Relaxed structures: Fd-3m LiZn(111) on F-43m ZnS(110)

5 cells of LiZn(111) on 4 of ZnS(110), with [1-21] along [1-10]; the film is strained by +2.1% and +0.0% in the plane and −0.1% along its normal. The learned potential PET-MAD placed the film on the substrate, for up to three pairs of terminations. DFT then relaxed up to 6 Å on each side of the interface, with the rest of the substrate held and the rest of the film rigid, and the same atoms of each slab alone.

The strained slab of Fd-3m LiZn(111) alone (40 Li and 40 Zn atoms), relaxed in r2SCAN+rVV10:
80
Lattice="-7.595 0 0 -3.7975 -10.7409 0 0 0 26.88" pbc="T T F"
Li -10.401 -9.569 6.788
Li -6.603 -7.421 6.788
Li -2.806 -5.273 6.788
Li -6.603 -3.125 6.788
Li -2.806 -0.977 6.788
Zn -5.324 -9.579 7.947
Zn -9.122 -7.431 7.947
Zn -5.324 -5.282 7.947
Zn -1.527 -3.134 7.947
Zn -5.324 -0.986 7.947
Zn -7.849 -9.57 8.451
Zn -4.052 -7.422 8.451
Zn -7.849 -5.274 8.451
Zn -4.052 -3.126 8.451
Zn -7.849 -0.978 8.451
Li -10.361 -9.56 9.486
Li -6.564 -7.412 9.486
Li -2.766 -5.263 9.486
Li -6.564 -3.115 9.486
Li -2.766 -0.967 9.486
Li -5.273 -9.559 10.475
Li -9.071 -7.411 10.475
Li -5.273 -5.263 10.475
Li -1.476 -3.115 10.475
Li -5.273 -0.966 10.475
Zn -7.792 -9.559 11.221
Zn -3.994 -7.411 11.221
Zn -7.792 -5.263 11.221
Zn -3.994 -3.115 11.221
Zn -7.792 -0.967 11.221
Zn -10.303 -9.545 12.125
Zn -6.506 -7.397 12.125
Zn -2.708 -5.249 12.125
Zn -6.506 -3.101 12.125
Zn -2.708 -0.953 12.125
Li -5.24 -9.545 13.002
Li -9.037 -7.397 13.002
Li -5.24 -5.249 13.002
Li -1.442 -3.101 13.002
Li -5.24 -0.953 13.002
Li -7.772 -9.545 13.878
Li -3.974 -7.397 13.878
Li -7.772 -5.249 13.878
Li -3.974 -3.101 13.878
Li -7.772 -0.953 13.878
Zn -10.303 -9.545 14.755
Zn -6.506 -7.397 14.755
Zn -2.708 -5.249 14.755
Zn -6.506 -3.101 14.755
Zn -2.708 -0.953 14.755
Zn -5.228 -9.545 15.658
Zn -9.025 -7.397 15.658
Zn -5.228 -5.248 15.658
Zn -1.43 -3.1 15.658
Zn -5.228 -0.952 15.658
Li -7.744 -9.546 16.359
Li -3.946 -7.398 16.359
Li -7.744 -5.25 16.359
Li -3.946 -3.102 16.359
Li -7.744 -0.954 16.359
Li -10.259 -9.547 17.374
Li -6.461 -7.399 17.374
Li -2.664 -5.25 17.374
Li -6.461 -3.102 17.374
Li -2.664 -0.954 17.374
Zn -5.191 -9.549 18.381
Zn -8.988 -7.401 18.381
Zn -5.191 -5.252 18.381
Zn -1.393 -3.104 18.381
Zn -5.191 -0.956 18.381
Zn -7.709 -9.549 18.84
Zn -3.911 -7.401 18.84
Zn -7.709 -5.252 18.84
Zn -3.911 -3.104 18.84
Zn -7.709 -0.956 18.84
Li -10.227 -9.548 20.029
Li -6.43 -7.4 20.029
Li -2.632 -5.252 20.029
Li -6.43 -3.104 20.029
Li -2.632 -0.956 20.029
